Relaxed structures: P63mc MgTe(10-10) on Fm-3m BaS(100)

3 cells of MgTe(10-10) on 5 of BaS(100), with [1-210] along [011]; the film is strained by +1.2% and −0.8% in the plane and −0.1% along its normal. The learned potential PET-MAD placed the film on the substrate, for up to three pairs of terminations. DFT then relaxed up to 6 Å on each side of the interface, with the rest of the substrate held and the rest of the film rigid, and the same atoms of each slab alone.

The interface (30 Ba, 30 Mg, 30 S and 30 Te atoms), relaxed in r2SCAN+rVV10:
120
Lattice="4.517 0 0 0 22.585 0 0 0 50.4" pbc="T T F"
S 0.002 0.002 7.242
Ba 2.262 2.259 7.236
S 0.002 4.519 7.242
Ba 2.262 6.776 7.236
S 0.002 9.036 7.242
Ba 2.262 11.293 7.236
S 0.002 13.553 7.242
Ba 2.262 15.81 7.236
S 0.002 18.07 7.242
Ba 2.262 20.327 7.236
Ba 0.004 0.004 10.376
S 2.26 2.264 10.368
Ba 0.004 4.521 10.376
S 2.26 6.781 10.368
Ba 0.004 9.038 10.376
S 2.26 11.298 10.368
Ba 0.004 13.555 10.376
S 2.26 15.815 10.368
Ba 0.004 18.072 10.376
S 2.26 20.332 10.368
S 0 0 13.585
Ba 2.259 2.259 13.585
S 0 4.517 13.585
Ba 2.259 6.775 13.585
S 0 9.034 13.585
Ba 2.259 11.292 13.585
S 0 13.551 13.585
Ba 2.259 15.809 13.585
S 0 18.068 13.585
Ba 2.259 20.326 13.585
Ba 0 0 16.779
S 2.259 2.259 16.779
Ba 0 4.517 16.779
S 2.259 6.775 16.779
Ba 0 9.034 16.779
S 2.259 11.292 16.779
Ba 0 13.551 16.779
S 2.259 15.809 16.779
Ba 0 18.068 16.779
S 2.259 20.326 16.779
Ba 2.258 6.786 19.842
Ba 2.259 15.745 19.888
S 0.001 18.086 19.916
S 0.001 4.479 20.023
S 0 9.085 19.951
Ba 2.259 11.28 20.014
S 0 13.506 20.019
Ba 2.26 20.311 20.038
Ba 2.26 2.289 20.115
S 0.001 22.581 20.239
S 2.258 6.958 22.741
S 2.26 15.781 22.886
Ba 0.002 17.815 23.004
Ba 0 8.976 23.161
Ba 0.003 4.86 23.269
S 2.26 11.217 23.318
Ba 0.002 13.627 23.301
S 2.26 19.997 23.268
S 2.264 2.433 23.436
Ba 0.009 22.565 23.497
Mg 2.264 19.371 25.703
Mg 2.27 3.069 25.821
Mg 2.265 11.211 25.785
Te 2.278 5.919 26.138
Te 2.269 13.944 26.183
Te 2.275 22.021 26.277
Te 0.007 17.969 26.836
Te 0.008 9.991 26.988
Mg 0.02 7.088 27.195
Te 0.012 2.731 27.34
Mg 0.011 15.072 27.29
Mg 0.017 0.035 27.696
Mg 0.014 11.154 29.684
Mg 0.014 18.622 29.68
Mg 0.015 3.793 29.896
Te 0.016 6.547 29.907
Te 0.016 14.014 29.864
Te 0.016 21.383 30.087
Te 2.273 2.75 31.148
Mg 2.274 7.479 31.148
Te 2.273 10.279 31.148
Mg 2.274 15.007 31.148
Te 2.273 17.807 31.148
Mg 2.274 22.535 31.148
Mg 2.272 3.714 33.766
Te 2.274 6.514 33.768
Mg 2.272 11.242 33.766
Te 2.274 14.043 33.768
Mg 2.272 18.771 33.766
Te 2.274 21.571 33.768
Te 0.015 2.75 35.086
Mg 0.016 7.479 35.087
Te 0.015 10.279 35.086
Mg 0.016 15.007 35.087
Te 0.015 17.807 35.086
Mg 0.016 22.535 35.087
Mg 0.014 3.714 37.705
Te 0.015 6.514 37.706
Mg 0.014 11.242 37.705
Te 0.015 14.043 37.706
Mg 0.014 18.771 37.705
Te 0.015 21.571 37.706
Mg 2.272 7.521 38.967
Mg 2.272 15.049 38.967
Mg 2.272 22.578 38.967
Te 2.274 2.789 39.06
Te 2.274 10.317 39.06
Te 2.274 17.845 39.06
Te 2.275 6.592 41.618
Te 2.275 14.121 41.618
Te 2.275 21.649 41.618
Mg 2.275 3.71 41.758
Mg 2.275 11.238 41.758
Mg 2.275 18.767 41.758
Mg 0.016 0.49 42.3
Mg 0.016 8.018 42.3
Mg 0.016 15.547 42.3
Te 0.017 3 43.184
Te 0.017 10.528 43.184
Te 0.017 18.056 43.184

The strained slab of P63mc MgTe(10-10) alone (30 Mg and 30 Te atoms), relaxed in r2SCAN+rVV10:
60
Lattice="4.517 0 0 0 22.585 0 0 0 30.72" pbc="T T F"
Te 2.277 6.753 6.602
Te 2.276 14.282 6.605
Te 2.275 21.81 6.603
Mg 2.279 4.242 7.483
Mg 2.275 11.774 7.49
Mg 2.277 19.305 7.495
Mg 0.018 7.463 8.029
Mg 0.017 14.994 8.03
Mg 0.016 22.525 8.026
Te 0.02 2.819 8.169
Te 0.018 10.345 8.169
Te 0.02 17.878 8.169
Te 0.018 6.544 10.73
Te 0.017 14.071 10.73
Te 0.018 21.6 10.729
Mg 0.015 3.748 10.82
Mg 0.016 11.276 10.82
Mg 0.015 18.805 10.821
Te 2.275 2.739 12.082
Mg 2.276 7.468 12.082
Te 2.275 10.268 12.082
Mg 2.276 14.996 12.082
Te 2.275 17.796 12.082
Mg 2.276 22.524 12.082
Mg 2.274 3.703 14.701
Te 2.275 6.503 14.702
Mg 2.274 11.231 14.701
Te 2.275 14.032 14.702
Mg 2.274 18.76 14.701
Te 2.275 21.56 14.702
Te 0.016 2.739 16.021
Mg 0.017 7.468 16.021
Te 0.016 10.268 16.021
Mg 0.017 14.996 16.021
Te 0.016 17.796 16.021
Mg 0.017 22.524 16.021
Mg 0.015 3.703 18.639
Te 0.017 6.503 18.64
Mg 0.015 11.231 18.639
Te 0.017 14.032 18.64
Mg 0.015 18.76 18.639
Te 0.017 21.56 18.64
Mg 2.274 7.51 19.902
Mg 2.274 15.038 19.902
Mg 2.274 22.566 19.902
Te 2.275 2.778 19.994
Te 2.275 10.306 19.994
Te 2.275 17.834 19.994
Te 2.277 6.581 22.552
Te 2.277 14.11 22.552
Te 2.277 21.638 22.552
Mg 2.277 3.699 22.692
Mg 2.277 11.227 22.692
Mg 2.277 18.756 22.692
Mg 0.018 0.479 23.234
Mg 0.018 8.007 23.234
Mg 0.018 15.536 23.234
Te 0.018 2.989 24.118
Te 0.018 10.517 24.118
Te 0.018 18.046 24.118
